Relaxed structures from a DFT study of these cases:
- bis(cyclopentadienyl)dihydridomolybdenum adsorbed on amorphous WO3 with 4.1 OH per nm² (a model of tungsten's native oxide)
- the reaction O-H* + MoCp2H2 → O-MoH2(C5H5)* + CpH (MoCp2H2 = bis(cyclopentadienyl)dihydridomolybdenum) on amorphous WO3 with 4.1 OH per nm² (a model of tungsten's native oxide)
- the reaction MoCp2H2 → MoH(C5H5)2* + H* (MoCp2H2 = bis(cyclopentadienyl)dihydridomolybdenum) on amorphous WO3 with 4.1 OH per nm² (a model of tungsten's native oxide)
- the reaction O-H* + MoCp2H2 → O-MoH(C5H5)2* + H2 (MoCp2H2 = bis(cyclopentadienyl)dihydridomolybdenum) on amorphous WO3 with 4.1 OH per nm² (a model of tungsten's native oxide)

They can include metastable forms and reference structures, such as a clean host or a free molecule. Learned potentials proposed many of the starting structures, and made any amorphous part.

A slab (C10H18MoO75W24), relaxed in r2SCAN+rVV10 with the first 41 atoms held:
128
Lattice="13 0 0 -6.5 11.2583 0 0 0 32.5" pbc="T T F"
O 9.265 6.312 6
O 4.03 7.802 6.834
O 5.082 1.396 6.901
O 6.802 7.093 6.996
W 8.525 6.497 7.505
O 9.619 2.319 7.848
W 5.19 7.299 7.954
O -4.59 11.031 8.09
O 8.461 4.839 8.161
O -3.351 7.589 8.39
W 5.209 1.922 8.495
O -0.436 8.037 8.542
O 4.078 3.421 8.591
O 6.772 2.964 8.651
O 0 2.267 8.779
O 4.562 5.848 8.786
O 1.914 5.646 9.039
W 8.707 3.062 9.056
O 5.324 8.605 9.173
O 6.236 0.538 9.312
O -2.498 9.728 9.434
O 3.776 1.086 9.534
O 7.17 6.813 9.628
W -1.751 8.041 9.59
W 3.144 4.679 9.686
W -3.952 10.958 9.659
O -5.116 9.355 10.006
O -2.032 6.262 10.066
O 8.383 1.628 10.191
O 9.856 3.882 10.182
O 2.038 3.284 10.321
W 0.402 2.379 10.408
O 1.269 0.734 10.642
W 6.707 8.163 10.662
O -0.513 4.042 10.75
W 7.045 0.512 11.014
O 11.819 1.503 11.228
O 2.555 7.682 11.188
O 1.342 10.29 11.179
O 3.686 5.254 11.292
O -0.996 8.367 11.286
O 5.677 9.833 11.308
W -1.929 4.941 11.443
O 5.256 7.308 11.641
O 5.391 0.15 11.76
O -3.49 10.371 11.773
O 9.227 5.721 11.978
O 7.729 7.869 12.199
W 5.113 11.235 12.213
O -0.996 6.107 12.43
W 3.571 7.046 12.382
O 7.248 1.677 12.52
O 3.248 1.665 12.575
O 3.454 10.989 12.711
O 0.561 2.69 12.83
O 10.639 3.743 12.773
W 3.878 0.133 12.939
W -0.707 8.183 13.17
W 8.781 6.78 13.345
O -2.711 7.709 13.313
O 1.016 8.8 13.296
O 2.304 6.077 13.519
O 3.579 8.471 13.574
O -1.382 9.685 13.74
O 6.108 11.209 13.662
O 7.237 5.894 14.037
O 4.612 5.847 14.076
O 5.282 0.944 14.234
W 6.783 1.895 14.33
O 8.657 2.873 14.425
O 6.097 3.495 14.368
O 2.565 3.57 14.36
W 2.362 9.796 14.404
O 7.933 0.056 14.452
W 0.723 3.177 14.497
O 9.696 5.457 14.543
O -3.741 10.928 14.499
O 11.026 1.835 14.708
W 10.194 3.685 14.69
O -0.783 4.197 14.725
H -0.671 6.198 14.717
O -0.504 7.159 14.732
O -4.703 8.172 14.878
W 3.019 5.282 15.092
O 3.945 10.507 15.321
W 6.054 5.516 15.416
O 0.504 1.72 15.498
W -4.644 9.799 15.602
W 11.78 0.468 15.671
O 1.778 9.033 15.832
O 1.338 4.593 15.998
O 4.396 4.662 16.136
O 6.697 10.412 16.073
O 7.063 1.823 16.238
O 2.74 6.731 16.168
O 6.028 6.996 16.243
H 2.165 7.541 16.15
H -2.419 6.866 16.258
O 10.226 3.696 16.531
H 7.634 1.143 16.61
H 7.205 3.587 16.628
O 7.113 4.565 16.621
H 0.729 5.136 16.551
O -3.745 9.678 17.039
H -2.184 4.254 17.133
H -0.893 5.12 17.105
O 11.432 0.942 17.267
C -2.287 7.047 17.311
H -0.547 8.424 17.336
H 0.153 2.946 17.892
C -1.294 7.874 17.885
H 0.474 6.347 18.041
H 9.057 5.853 18.205
C -3.08 6.487 18.346
Mo -0.944 5.708 18.683
C -0.026 3.552 18.767
H 1.903 4.63 19.024
H 10.893 2.974 19.306
C -1.45 7.843 19.297
C 0.9 4.437 19.37
C -1.242 3.588 19.501
C -2.564 6.989 19.581
H -0.865 8.399 20.011
C 0.276 5.043 20.493
C -1.05 4.508 20.578
H -2.966 6.785 20.56
H 0.737 5.742 21.171
H -1.772 4.737 21.346

A slab (C10H18MoO75W24), relaxed in r2SCAN+rVV10 with the first 41 atoms held:
128
Lattice="13 0 0 -6.5 11.2583 0 0 0 32.5" pbc="T T F"
O 9.265 6.312 6
O 4.03 7.802 6.834
O 5.082 1.396 6.901
O 6.802 7.093 6.996
W 8.525 6.497 7.505
O 9.619 2.319 7.848
W 5.19 7.299 7.954
O -4.59 11.031 8.09
O 8.461 4.839 8.161
O -3.351 7.589 8.39
W 5.209 1.922 8.495
O -0.436 8.037 8.542
O 4.078 3.421 8.591
O 6.772 2.964 8.651
O 0 2.267 8.779
O 4.562 5.848 8.786
O 1.914 5.646 9.039
W 8.707 3.062 9.056
O 5.324 8.605 9.173
O 6.236 0.538 9.312
O -2.498 9.728 9.434
O 3.776 1.086 9.534
O 7.17 6.813 9.628
W -1.751 8.041 9.59
W 3.144 4.679 9.686
W -3.952 10.958 9.659
O -5.116 9.355 10.006
O -2.032 6.262 10.066
O 8.383 1.628 10.191
O 9.856 3.882 10.182
O 2.038 3.284 10.321
W 0.402 2.379 10.408
O 1.269 0.734 10.642
W 6.707 8.163 10.662
O -0.513 4.042 10.75
W 7.045 0.512 11.014
O 11.819 1.503 11.228
O 2.555 7.682 11.188
O 1.342 10.29 11.179
O 3.686 5.254 11.292
O -0.996 8.367 11.286
O 5.685 9.836 11.314
W -1.926 4.939 11.445
O 5.278 7.295 11.647
O 5.376 0.173 11.746
O -3.505 10.398 11.779
O 9.247 5.739 12.044
O 7.749 7.889 12.212
W 5.127 11.236 12.223
O -0.999 6.112 12.446
W 3.582 7.019 12.351
O 7.229 1.674 12.513
O 3.26 1.705 12.612
O 3.473 10.948 12.718
O 10.634 3.74 12.78
W 3.881 0.157 12.934
O 0.636 2.837 12.877
W -0.724 8.149 13.177
O 0.997 8.675 13.341
W 8.737 6.806 13.377
O 2.373 5.998 13.48
O -2.705 7.666 13.462
O 3.579 8.427 13.574
O -1.394 9.684 13.656
O 6.137 11.201 13.667
O 7.235 5.872 14.049
O 4.653 5.824 14.106
O 5.301 0.908 14.247
W 6.797 1.878 14.327
O 8.616 2.871 14.318
O 6.069 3.461 14.405
W 2.405 9.761 14.409
O 1.431 11.25 14.421
O -3.747 10.939 14.494
O 10.948 1.746 14.627
W 0.708 3.249 14.559
W 10.142 3.7 14.682
O 9.651 5.433 14.663
O 2.592 3.493 14.759
O -0.919 4.057 14.808
O -0.534 7.197 14.859
O 8.227 8.202 14.89
W 3.082 5.304 15.107
H -1.36 6.869 15.252
O 3.965 10.451 15.321
H 0.463 5.804 15.372
O 0.428 1.763 15.507
O 1.093 5.06 15.533
W 6.089 5.452 15.472
W 11.751 0.491 15.64
W -4.673 9.838 15.599
O 1.84 8.984 15.839
O 6.683 10.46 16.107
O 7.136 1.779 16.226
O 4.444 4.67 16.2
O 2.887 6.735 16.23
H 2.352 7.58 16.164
O 6.106 6.931 16.306
O 10.132 3.428 16.532
H 7.695 1.078 16.577
H 7.306 3.515 16.615
O 7.197 4.492 16.614
H -0.665 8.942 16.708
H 10.576 2.693 17.003
O -3.766 9.724 17.034
O 11.319 1.051 17.206
H -2.467 7.342 17.151
H 8.183 6.775 17.532
H 0.725 6.827 17.599
C -0.569 8.641 17.738
H -1.473 5.805 17.97
C 0.166 7.519 18.206
H 9.445 4.579 18.357
C 8.691 6.661 18.475
Mo -2.05 7.167 18.776
H -1.792 10.154 18.81
C 9.358 5.491 18.923
C -1.157 9.284 18.852
H -4.579 8.658 19.414
C -4.188 7.655 19.473
C 0.051 7.46 19.623
C -0.771 8.558 20.021
C -3.104 5.744 20.216
H 0.528 6.741 20.269
C -3.446 7.089 20.555
H -2.57 5.039 20.833
H -1.04 8.809 21.034
H -3.202 7.588 21.479

A slab (C10H18MoO75W24), relaxed in r2SCAN+rVV10 with the first 41 atoms held:
128
Lattice="13 0 0 -6.5 11.2583 0 0 0 32.5" pbc="T T F"
O 9.265 6.312 6
O 4.03 7.802 6.834
O 5.082 1.396 6.901
O 6.802 7.093 6.996
W 8.525 6.497 7.505
O 9.619 2.319 7.848
W 5.19 7.299 7.954
O -4.59 11.031 8.09
O 8.461 4.839 8.161
O -3.351 7.589 8.39
W 5.209 1.922 8.495
O -0.436 8.037 8.542
O 4.078 3.421 8.591
O 6.772 2.964 8.651
O 0 2.267 8.779
O 4.562 5.848 8.786
O 1.914 5.646 9.039
W 8.707 3.062 9.056
O 5.324 8.605 9.173
O 6.236 0.538 9.312
O -2.498 9.728 9.434
O 3.776 1.086 9.534
O 7.17 6.813 9.628
W -1.751 8.041 9.59
W 3.144 4.679 9.686
W -3.952 10.958 9.659
O -5.116 9.355 10.006
O -2.032 6.262 10.066
O 8.383 1.628 10.191
O 9.856 3.882 10.182
O 2.038 3.284 10.321
W 0.402 2.379 10.408
O 1.269 0.734 10.642
W 6.707 8.163 10.662
O -0.513 4.042 10.75
W 7.045 0.512 11.014
O 11.819 1.503 11.228
O 2.555 7.682 11.188
O 1.342 10.29 11.179
O 3.686 5.254 11.292
O -0.996 8.367 11.286
O 5.675 9.833 11.308
W -1.93 4.941 11.443
O 5.255 7.306 11.639
O 5.39 0.15 11.76
O -3.491 10.371 11.775
O 9.228 5.719 11.979
O 7.729 7.866 12.198
W 5.114 11.236 12.214
O -0.994 6.107 12.427
W 3.573 7.047 12.38
O 7.248 1.673 12.52
O 3.247 1.663 12.585
O 3.455 10.988 12.717
O 0.56 2.7 12.828
O 10.64 3.744 12.775
W 3.88 0.13 12.942
W -0.703 8.182 13.169
W 8.782 6.778 13.346
O -2.71 7.706 13.312
O 1.018 8.801 13.297
O 2.3 6.084 13.524
O 3.584 8.472 13.57
O -1.38 9.683 13.741
O 6.113 11.209 13.659
O 7.233 5.894 14.035
O 4.605 5.849 14.075
O 5.286 0.941 14.235
W 6.784 1.898 14.33
O 8.655 2.87 14.408
O 6.092 3.496 14.364
O 2.561 3.569 14.372
W 2.372 9.801 14.402
O 7.935 0.055 14.458
W 0.718 3.179 14.497
O 9.693 5.456 14.546
O -3.73 10.92 14.507
O 11.028 1.832 14.708
W 10.191 3.683 14.691
O -0.795 4.193 14.731
H -0.679 6.188 14.694
O -0.501 7.147 14.726
O -4.707 8.167 14.873
W 3.015 5.287 15.091
O 3.952 10.507 15.323
W 6.052 5.516 15.415
O 0.509 1.72 15.494
W -4.635 9.79 15.607
W 11.789 0.471 15.674
O 1.797 9.023 15.827
O 1.312 4.612 15.976
O 4.39 4.664 16.134
H 2.197 7.559 16.126
O 6.708 10.414 16.075
O 7.067 1.832 16.236
O 2.735 6.722 16.195
O 6.022 6.998 16.239
H -2.344 6.744 16.368
O 10.199 3.678 16.525
H 0.678 5.129 16.525
H 7.638 1.157 16.617
H 7.207 3.591 16.634
O 7.109 4.568 16.618
O -3.739 9.65 17.043
H -2.234 4.122 17.22
H -0.159 8.062 17.209
O 11.446 0.945 17.269
H -0.814 5.004 17.278
C -2.121 7.009 17.389
C -0.946 7.679 17.838
H 0.681 3.142 18.076
H 2.075 5.415 18.528
H 9.08 6.265 18.455
C -2.964 6.763 18.496
Mo -0.929 5.63 18.843
C 0.546 3.817 18.906
H -2.238 4.577 18.904
C 1.257 5.036 19.121
C -1.079 7.835 19.252
C -2.324 7.256 19.66
H -0.377 8.337 19.898
H -1.061 2.806 20.049
C -0.376 3.633 19.96
C 0.748 5.6 20.332
H -2.722 7.226 20.661
C -0.272 4.736 20.846
H 1.1 6.506 20.799
H -0.837 4.874 21.753

A slab (C10H18MoO75W24), relaxed in r2SCAN+rVV10 with the first 41 atoms held:
128
Lattice="13 0 0 -6.5 11.2583 0 0 0 32.5" pbc="T T F"
O 9.265 6.312 6
O 4.03 7.802 6.834
O 5.082 1.396 6.901
O 6.802 7.093 6.996
W 8.525 6.497 7.505
O 9.619 2.319 7.848
W 5.19 7.299 7.954
O -4.59 11.031 8.09
O 8.461 4.839 8.161
O -3.351 7.589 8.39
W 5.209 1.922 8.495
O -0.436 8.037 8.542
O 4.078 3.421 8.591
O 6.772 2.964 8.651
O 0 2.267 8.779
O 4.562 5.848 8.786
O 1.914 5.646 9.039
W 8.707 3.062 9.056
O 5.324 8.605 9.173
O 6.236 0.538 9.312
O -2.498 9.728 9.434
O 3.776 1.086 9.534
O 7.17 6.813 9.628
W -1.751 8.041 9.59
W 3.144 4.679 9.686
W -3.952 10.958 9.659
O -5.116 9.355 10.006
O -2.032 6.262 10.066
O 8.383 1.628 10.191
O 9.856 3.882 10.182
O 2.038 3.284 10.321
W 0.402 2.379 10.408
O 1.269 0.734 10.642
W 6.707 8.163 10.662
O -0.513 4.042 10.75
W 7.045 0.512 11.014
O 11.819 1.503 11.228
O 2.555 7.682 11.188
O 1.342 10.29 11.179
O 3.686 5.254 11.292
O -0.996 8.367 11.286
O 5.698 9.834 11.327
W -1.931 4.932 11.447
O 5.275 7.295 11.642
O 5.37 0.18 11.753
O -3.511 10.403 11.795
O 9.239 5.729 12.025
O 7.753 7.877 12.186
W 5.137 11.238 12.231
O -1.012 6.112 12.445
W 3.58 7.032 12.361
O 7.241 1.666 12.5
O 3.261 1.692 12.657
O 3.487 10.955 12.72
O 10.629 3.742 12.778
O 0.643 2.835 12.875
W 3.891 0.142 12.956
W -0.721 8.149 13.177
W 8.736 6.798 13.356
O -2.726 7.688 13.442
O 0.997 8.641 13.363
O 2.375 5.991 13.472
O 3.58 8.437 13.574
O -1.375 9.691 13.658
O 6.132 11.218 13.686
O 7.254 5.854 14.04
O 4.655 5.85 14.111
O 5.312 0.923 14.283
W 6.791 1.914 14.326
O 8.613 2.91 14.326
O 6.05 3.496 14.314
W 2.403 9.765 14.44
O 1.422 11.224 14.377
O -3.714 10.914 14.54
W 0.714 3.262 14.555
O 10.939 1.774 14.665
W 10.147 3.714 14.701
O 9.686 5.463 14.654
O 2.597 3.5 14.76
O -0.909 4.084 14.788
O -0.591 7.163 14.847
O 8.128 8.223 14.784
H -1.4 6.661 15.033
W 3.09 5.316 15.109
O 3.962 10.465 15.34
H 0.483 5.817 15.404
O 0.423 1.789 15.516
O 1.106 5.065 15.543
W 6.102 5.448 15.464
W -4.695 9.799 15.587
W 11.747 0.508 15.666
O 1.809 8.995 15.864
O 6.702 10.496 16.136
O 7.188 1.831 16.175
O 4.45 4.667 16.194
O 2.894 6.752 16.218
H 2.32 7.571 16.201
O 6.124 6.922 16.304
O 10.145 3.502 16.547
H 7.3 3.474 16.567
O 7.181 4.46 16.599
H 3.74 2.028 16.787
H 6.73 1.262 16.866
O -3.794 9.505 16.999
H 5.312 0.189 17.103
H 10.478 2.739 17.058
H -0.477 9.121 17.078
O 11.322 1.058 17.232
C 3.878 1.908 17.851
C -0.441 9.453 18.103
H 1.576 10.383 18.232
H 5.517 3.349 18.279
H 2.378 0.346 18.39
H 6.761 1.23 18.543
C 4.83 2.601 18.64
C 3.164 1.018 18.693
C 0.644 10.135 18.714
Mo 5.361 0.337 18.783
H -2.439 8.879 18.875
C -1.472 9.317 19.058
C 3.677 1.174 20.018
C 4.715 2.155 19.989
C 0.299 10.411 20.075
C -1.017 9.901 20.279
H 5.279 2.529 20.828
H 0.937 10.871 20.811
H 3.314 0.661 20.894
H -1.57 9.934 21.204

A slab (C10H18MoO75W24), relaxed in r2SCAN+rVV10 with the first 41 atoms held:
128
Lattice="13 0 0 -6.5 11.2583 0 0 0 32.5" pbc="T T F"
O 9.265 6.312 6
O 4.03 7.802 6.834
O 5.082 1.396 6.901
O 6.802 7.093 6.996
W 8.525 6.497 7.505
O 9.619 2.319 7.848
W 5.19 7.299 7.954
O -4.59 11.031 8.09
O 8.461 4.839 8.161
O -3.351 7.589 8.39
W 5.209 1.922 8.495
O -0.436 8.037 8.542
O 4.078 3.421 8.591
O 6.772 2.964 8.651
O 0 2.267 8.779
O 4.562 5.848 8.786
O 1.914 5.646 9.039
W 8.707 3.062 9.056
O 5.324 8.605 9.173
O 6.236 0.538 9.312
O -2.498 9.728 9.434
O 3.776 1.086 9.534
O 7.17 6.813 9.628
W -1.751 8.041 9.59
W 3.144 4.679 9.686
W -3.952 10.958 9.659
O -5.116 9.355 10.006
O -2.032 6.262 10.066
O 8.383 1.628 10.191
O 9.856 3.882 10.182
O 2.038 3.284 10.321
W 0.402 2.379 10.408
O 1.269 0.734 10.642
W 6.707 8.163 10.662
O -0.513 4.042 10.75
W 7.045 0.512 11.014
O 11.819 1.503 11.228
O 2.555 7.682 11.188
O 1.342 10.29 11.179
O 3.686 5.254 11.292
O -0.996 8.367 11.286
O 5.707 9.846 11.305
W -1.928 4.937 11.448
O 5.385 0.174 11.749
O 5.291 7.298 11.666
O -3.5 10.419 11.794
O 9.241 5.738 12.035
O 7.762 7.897 12.202
W 5.161 11.238 12.228
O -1.001 6.108 12.442
W 3.549 7.011 12.379
O 7.224 1.708 12.492
O 3.292 1.71 12.645
O 10.625 3.729 12.748
O 3.51 10.953 12.718
O 0.674 2.841 12.783
W 3.902 0.155 12.957
W -0.705 8.169 13.174
W 8.749 6.82 13.361
O -2.704 7.698 13.422
O 1.01 8.673 13.382
O 2.447 6.017 13.488
O 3.605 8.457 13.592
O -1.37 9.705 13.655
O 6.176 11.208 13.672
O 7.304 5.873 14.108
O 7.997 0.012 14.347
O 5.346 0.914 14.265
W 6.859 1.868 14.325
O 8.659 2.898 14.296
O 4.745 5.732 14.349
W 2.47 9.781 14.429
W 0.766 3.31 14.454
O 6.136 3.44 14.514
O -3.681 10.952 14.547
O 10.977 1.765 14.628
O 9.732 5.471 14.647
O 2.634 3.547 14.657
W 10.182 3.725 14.679
O -0.901 4.057 14.71
O -0.588 7.178 14.832
O 8.221 8.242 14.844
H -1.402 6.691 15.037
H 0.471 5.899 15.128
W 3.115 5.3 15.311
O 4.022 10.493 15.341
O 0.48 1.837 15.442
O 1.047 5.129 15.368
W 11.824 0.539 15.634
W 6.21 5.446 15.583
W -4.618 9.831 15.63
O 1.85 9.095 15.886
H 3.696 2.011 16.048
O 6.765 10.524 16.14
O 7.31 1.703 16.205
O 2.919 6.887 16.16
H 2.361 7.718 16.228
H 7.951 1.021 16.435
O 6.26 6.915 16.447
O 10.197 3.48 16.528
O 4.624 4.608 16.469
H 7.512 3.5 16.635
O 7.399 4.472 16.636
H 2.574 4.637 16.764
H 10.618 2.737 17.008
O -3.702 9.607 17.044
C 3.655 1.924 17.123
O 11.413 1.117 17.202
H 5.687 1.175 17.592
H 1.592 2.622 17.601
C 4.731 1.519 17.945
C 2.566 2.306 17.936
H 4.513 6.803 18.006
H 5.947 3.434 18.322
Mo 4.33 3.75 18.492
C 4.448 6.119 18.837
H 2.259 5.94 19.134
H 6.589 5.623 19.175
C 4.325 1.651 19.305
C 2.979 2.134 19.295
C 5.554 5.463 19.431
C 3.258 5.64 19.405
H 4.905 1.366 20.168
H 2.347 2.268 20.156
C 5.054 4.568 20.431
C 3.627 4.679 20.406
H 5.648 3.988 21.119
H 2.947 4.189 21.081

A slab (C10H18MoO75W24), relaxed in r2SCAN+rVV10 with the first 41 atoms held:
128
Lattice="13 0 0 -6.5 11.2583 0 0 0 32.5" pbc="T T F"
O 9.265 6.312 6
O 4.03 7.802 6.834
O 5.082 1.396 6.901
O 6.802 7.093 6.996
W 8.525 6.497 7.505
O 9.619 2.319 7.848
W 5.19 7.299 7.954
O -4.59 11.031 8.09
O 8.461 4.839 8.161
O -3.351 7.589 8.39
W 5.209 1.922 8.495
O -0.436 8.037 8.542
O 4.078 3.421 8.591
O 6.772 2.964 8.651
O 0 2.267 8.779
O 4.562 5.848 8.786
O 1.914 5.646 9.039
W 8.707 3.062 9.056
O 5.324 8.605 9.173
O 6.236 0.538 9.312
O -2.498 9.728 9.434
O 3.776 1.086 9.534
O 7.17 6.813 9.628
W -1.751 8.041 9.59
W 3.144 4.679 9.686
W -3.952 10.958 9.659
O -5.116 9.355 10.006
O -2.032 6.262 10.066
O 8.383 1.628 10.191
O 9.856 3.882 10.182
O 2.038 3.284 10.321
W 0.402 2.379 10.408
O 1.269 0.734 10.642
W 6.707 8.163 10.662
O -0.513 4.042 10.75
W 7.045 0.512 11.014
O 11.819 1.503 11.228
O 2.555 7.682 11.188
O 1.342 10.29 11.179
O 3.686 5.254 11.292
O -0.996 8.367 11.286
O 5.675 9.833 11.308
W -1.93 4.941 11.443
O 5.255 7.306 11.639
O 5.39 0.15 11.76
O -3.491 10.371 11.775
O 9.228 5.719 11.98
O 7.729 7.866 12.197
W 5.114 11.236 12.214
O -0.994 6.107 12.427
W 3.573 7.047 12.38
O 7.248 1.673 12.52
O 3.247 1.663 12.584
O 3.455 10.988 12.717
O 0.559 2.699 12.827
O 10.64 3.744 12.774
W 3.88 0.13 12.942
W -0.703 8.182 13.169
W 8.782 6.778 13.346
O -2.71 7.706 13.312
O 1.019 8.8 13.297
O 2.3 6.085 13.524
O 3.585 8.473 13.569
O -1.379 9.683 13.74
O 6.113 11.209 13.659
O 7.233 5.893 14.035
O 4.605 5.849 14.075
O 5.286 0.941 14.235
W 6.785 1.898 14.33
O 8.655 2.871 14.408
O 6.092 3.496 14.364
O 2.56 3.57 14.37
W 2.372 9.801 14.401
O 7.935 0.054 14.458
W 0.717 3.179 14.497
O 9.693 5.456 14.547
O -3.73 10.92 14.507
O 11.028 1.832 14.708
W 10.19 3.684 14.691
O -0.795 4.193 14.731
H -0.68 6.189 14.695
O -0.502 7.147 14.726
O -4.708 8.168 14.873
W 3.015 5.287 15.091
O 3.952 10.507 15.323
W 6.052 5.515 15.414
O 0.509 1.72 15.494
W -4.636 9.79 15.607
W 11.789 0.471 15.674
O 1.798 9.022 15.827
O 1.313 4.61 15.977
O 4.39 4.662 16.133
H 2.2 7.559 16.125
O 6.708 10.414 16.075
O 7.068 1.832 16.236
O 2.735 6.721 16.195
O 6.021 6.997 16.24
H -2.331 6.769 16.388
O 10.197 3.676 16.524
H 0.68 5.127 16.528
H 7.638 1.157 16.617
H 7.206 3.59 16.634
O 7.108 4.567 16.618
O -3.739 9.648 17.043
H -2.238 4.125 17.22
H -0.113 8.038 17.217
O 11.447 0.945 17.269
H -0.819 5.001 17.275
C -2.095 7.024 17.408
C -0.901 7.667 17.851
H 0.641 3.102 18.048
H 2.079 5.342 18.53
H 9.1 6.315 18.487
C -2.933 6.791 18.522
Mo -0.92 5.613 18.845
C 0.519 3.77 18.887
H -2.252 4.588 18.899
C 1.254 4.972 19.117
C -1.019 7.818 19.266
C -2.273 7.266 19.681
C -0.409 3.592 19.937
H -0.301 8.301 19.909
H -1.11 2.777 20.016
C 0.755 5.531 20.335
H -2.663 7.239 20.686
C -0.283 4.681 20.837
H 1.125 6.423 20.813
H -0.846 4.82 21.745

A slab (C10H16MoO75W24), relaxed in r2SCAN+rVV10 with the first 41 atoms held:
126
Lattice="13 0 0 -6.5 11.2583 0 0 0 32.5" pbc="T T F"
O 9.265 6.312 6
O 4.03 7.802 6.834
O 5.083 1.396 6.901
O 6.802 7.093 6.996
W 8.525 6.497 7.505
O 9.619 2.319 7.848
W 5.19 7.299 7.954
O -4.59 11.031 8.09
O 8.461 4.839 8.161
O -3.351 7.589 8.39
W 5.209 1.922 8.495
O -0.436 8.037 8.541
O 4.078 3.421 8.591
O 6.772 2.964 8.651
O 0 2.267 8.779
O 4.562 5.848 8.786
O 1.914 5.646 9.039
W 8.707 3.062 9.056
O 5.324 8.605 9.173
O 6.236 0.538 9.312
O -2.498 9.727 9.434
O 3.776 1.086 9.534
O 7.17 6.813 9.628
W -1.751 8.041 9.59
W 3.143 4.679 9.686
W -3.952 10.958 9.659
O -5.116 9.355 10.006
O -2.032 6.262 10.066
O 8.383 1.628 10.191
O 9.856 3.882 10.182
O 2.038 3.284 10.321
W 0.402 2.379 10.408
O 1.269 0.734 10.642
W 6.707 8.163 10.662
O -0.513 4.042 10.75
W 7.045 0.512 11.014
O 11.819 1.503 11.228
O 2.555 7.682 11.188
O 1.342 10.29 11.179
O 3.686 5.254 11.291
O -0.996 8.367 11.286
O 5.685 9.833 11.316
W -1.937 4.934 11.436
O 5.277 7.294 11.642
O 5.347 0.175 11.715
O -3.517 10.387 11.784
O 9.246 5.736 12.016
O 7.757 7.881 12.187
W 5.128 11.234 12.226
O -1.014 6.102 12.44
W 3.579 7.033 12.362
O 7.262 1.604 12.518
O 3.22 1.684 12.624
O 3.482 10.952 12.733
O 0.656 2.798 12.82
O 10.605 3.722 12.755
W 3.891 0.153 12.93
W -0.711 8.144 13.173
W 8.741 6.801 13.353
O -2.713 7.678 13.446
O 1.007 8.644 13.361
O 2.366 5.998 13.469
O 3.59 8.434 13.578
O -1.365 9.684 13.65
O 6.133 11.195 13.675
O 7.259 5.849 14.02
O 4.649 5.834 14.09
O 5.285 0.925 14.218
O 6.091 3.497 14.312
W 6.8 1.886 14.396
O 8.634 2.858 14.386
O 1.41 11.204 14.427
W 0.731 3.238 14.5
W 2.403 9.751 14.454
O -3.698 10.885 14.54
O 10.964 1.756 14.638
O 9.684 5.438 14.634
O 2.609 3.485 14.696
W 10.167 3.697 14.664
O -0.882 4.075 14.709
O -0.571 7.155 14.841
O 8.148 8.195 14.797
H -1.384 6.664 15.036
W 3.092 5.293 15.093
W 6.1 5.418 15.428
H 0.492 5.771 15.406
O 3.964 10.46 15.358
O 0.448 1.772 15.472
O 1.115 5.02 15.542
W 11.767 0.489 15.641
W -4.68 9.779 15.591
H -0.645 10.465 15.774
O 1.812 8.953 15.863
O 6.706 10.476 16.114
O 7.013 1.772 16.203
O 4.443 4.633 16.169
O 2.892 6.715 16.225
H 2.325 7.539 16.182
O 6.131 6.884 16.286
H 4.215 1.239 16.492
H 7.161 3.437 16.52
O 10.283 3.527 16.528
O 7.156 4.426 16.592
C -0.986 10.68 16.772
H 10.728 2.781 16.979
O -3.805 9.493 17.02
C 4.637 0.496 17.152
O 11.39 1.079 17.213
H 1.45 11.078 17.519
C -0.662 9.93 17.933
H 8.705 3.163 17.964
H -0.032 9.057 17.958
Mo 6.724 0.807 18.074
C 4.462 0.412 18.542
C 8.246 2.521 18.698
H 9.711 0.859 18.822
C -1.296 10.555 19.026
H 3.892 1.1 19.148
C 8.77 1.284 19.129
H 6.374 3.627 19.181
C 6.986 2.748 19.303
C 7.832 0.702 20.031
C 6.732 1.617 20.147
H -1.216 10.253 20.059
H 1.46 11.031 20.562
H 5.878 1.493 20.792
